Relaxed surfaces of Fe3Ga (Pm-3m)

Miller indices refer to the conventional cell with roughly a = 3.7 Å. A slab's termination, or an adsorbate's site, needn't be the most stable one. Unless it was free, the lattice is the bulk crystal's, which may come from another functional.

A (111) slab (12 Fe and 4 Ga atoms, net moment 29.4 μB), relaxed in RPBE:
16
Lattice="5.2206 0 0 2.6103 4.5212 0 0 0 20.5339" pbc="T T F"
Ga 5.221 3.014 6.805
Fe 1.281 0.739 7.149
Fe 3.94 0.739 7.149
Fe 2.61 3.043 7.149
Ga 2.61 1.507 9.245
Fe 5.221 1.523 9.183
Fe 3.929 3.76 9.183
Fe 6.512 3.76 9.183
Ga 0 0 11.289
Fe 3.929 2.269 11.351
Fe 6.512 2.269 11.351
Fe 5.221 4.505 11.351
Fe 1.33 0.768 13.385
Fe 3.891 0.768 13.385
Fe 2.61 2.986 13.385
Ga 5.221 3.014 13.729

A (111) slab with O added as an adsorbate (36 Fe, 12 Ga and 1 O atoms, net moment 87.7 μB), relaxed in RPBE with the first 24 atoms held:
49
Lattice="7.8309 4.5212 0 0 9.0423 0 0 0 20.5339" pbc="T T F"
Ga 0 3.014 5.555
Ga 5.221 3.014 5.555
Ga 2.61 7.535 5.555
Fe 1.281 0.739 5.899
Fe 2.61 3.043 5.899
Fe 1.33 5.26 5.899
Fe 3.891 5.26 5.899
Fe 6.55 5.26 5.899
Fe 0 7.564 5.899
Fe 5.221 7.564 5.899
Fe 3.94 9.782 5.899
Fe 6.501 9.782 5.899
Fe 0 1.523 7.933
Fe 1.291 3.76 7.933
Fe 3.929 3.76 7.933
Fe 6.512 3.76 7.933
Fe 2.61 6.044 7.933
Fe 1.319 8.281 7.933
Fe 3.902 8.281 7.933
Fe 6.54 8.281 7.933
Fe 5.221 10.565 7.933
Ga 2.61 1.507 7.995
Ga 0 6.028 7.995
Ga 5.221 6.028 7.995
Ga 2.61 4.521 10.033
Ga 5.221 9.042 10.033
Ga 0 0 10.079
Fe 1.296 2.252 10.106
Fe 3.94 2.275 10.079
Fe 0 4.493 10.079
Fe 5.232 4.517 10.106
Fe 1.303 6.794 10.106
Fe 3.891 6.796 10.079
Fe 6.535 6.774 10.106
Fe 2.599 9.038 10.106
Fe 6.528 11.315 10.106
Fe 2.583 2.962 12.109
Fe 1.274 5.324 12.109
Fe 3.974 5.277 12.109
Fe 5.248 7.484 12.109
Fe 3.857 9.798 12.109
Fe 6.557 9.845 12.109
Fe 1.319 0.761 12.269
Fe 6.512 5.282 12.269
Fe 0 7.519 12.269
Ga 5.153 2.975 12.405
Ga 0 3.092 12.405
Ga 2.678 7.496 12.405
O 0 0 13.423

A (111) slab with O added as an adsorbate (36 Fe, 12 Ga and 1 O atoms, net moment 86.9 μB), relaxed in RPBE with the first 24 atoms held:
49
Lattice="7.8309 4.5212 0 0 9.0423 0 0 0 20.5339" pbc="T T F"
Ga 0 3.014 5.555
Ga 5.221 3.014 5.555
Ga 2.61 7.535 5.555
Fe 1.281 0.739 5.899
Fe 2.61 3.043 5.899
Fe 1.33 5.26 5.899
Fe 3.891 5.26 5.899
Fe 6.55 5.26 5.899
Fe 0 7.564 5.899
Fe 5.221 7.564 5.899
Fe 3.94 9.782 5.899
Fe 6.501 9.782 5.899
Fe 0 1.523 7.933
Fe 1.291 3.76 7.933
Fe 3.929 3.76 7.933
Fe 6.512 3.76 7.933
Fe 2.61 6.044 7.933
Fe 1.319 8.281 7.933
Fe 3.902 8.281 7.933
Fe 6.54 8.281 7.933
Fe 5.221 10.565 7.933
Ga 2.61 1.507 7.995
Ga 0 6.028 7.995
Ga 5.221 6.028 7.995
Ga 0.009 0.005 10.037
Ga 2.61 4.511 10.037
Ga 5.212 9.048 10.037
Fe 1.284 2.273 10.13
Fe 3.936 2.273 10.13
Fe 5.228 4.511 10.08
Fe 1.318 6.78 10.08
Fe 3.902 6.78 10.08
Fe 6.531 6.794 10.08
Fe 2.61 9.018 10.13
Fe 7.823 9.032 10.08
Fe 6.52 11.315 10.08
Fe 1.265 5.255 12.108
Fe 3.955 5.255 12.108
Fe 6.523 5.319 12.108
Fe 0.036 7.511 12.108
Fe 5.184 7.511 12.108
Fe 6.529 9.84 12.108
Fe 1.27 0.733 12.199
Fe 2.61 3.054 12.199
Fe 3.95 9.776 12.199
Ga 5.31 3.066 12.417
Ga 2.61 7.432 12.417
Ga 7.741 7.587 12.417
O 2.61 1.507 13.287

A (111) slab (36 Fe and 12 Ga atoms, net moment 88.1 μB), relaxed in RPBE with the first 24 atoms held:
48
Lattice="7.8309 4.5212 0 0 9.0423 0 0 0 20.5339" pbc="T T F"
Ga 0 3.014 5.555
Ga 5.221 3.014 5.555
Ga 2.61 7.535 5.555
Fe 1.281 0.739 5.899
Fe 2.61 3.043 5.899
Fe 1.33 5.26 5.899
Fe 3.891 5.26 5.899
Fe 6.55 5.26 5.899
Fe 0 7.564 5.899
Fe 5.221 7.564 5.899
Fe 3.94 9.782 5.899
Fe 6.501 9.782 5.899
Fe 0 1.523 7.933
Fe 1.291 3.76 7.933
Fe 3.929 3.76 7.933
Fe 6.512 3.76 7.933
Fe 2.61 6.044 7.933
Fe 1.319 8.281 7.933
Fe 3.902 8.281 7.933
Fe 6.54 8.281 7.933
Fe 5.221 10.565 7.933
Ga 2.61 1.507 7.995
Ga 0 6.028 7.995
Ga 5.221 6.028 7.995
Ga 0 0 10.044
Ga 2.61 4.521 10.038
Ga 5.221 9.042 10.038
Fe 1.291 2.269 10.101
Fe 3.929 2.268 10.094
Fe 0 4.506 10.094
Fe 5.22 4.504 10.101
Fe 1.32 6.79 10.101
Fe 3.902 6.789 10.094
Fe 6.54 6.791 10.101
Fe 2.611 9.026 10.101
Fe 6.511 11.311 10.101
Fe 1.328 0.766 12.14
Fe 2.611 2.986 12.133
Fe 1.28 5.289 12.133
Fe 3.94 5.289 12.133
Fe 6.503 5.287 12.14
Fe 0 7.509 12.139
Fe 5.22 7.507 12.133
Fe 3.891 9.81 12.133
Fe 6.551 9.81 12.133
Ga 0 3.015 12.487
Ga 5.219 3.013 12.487
Ga 2.611 7.535 12.487
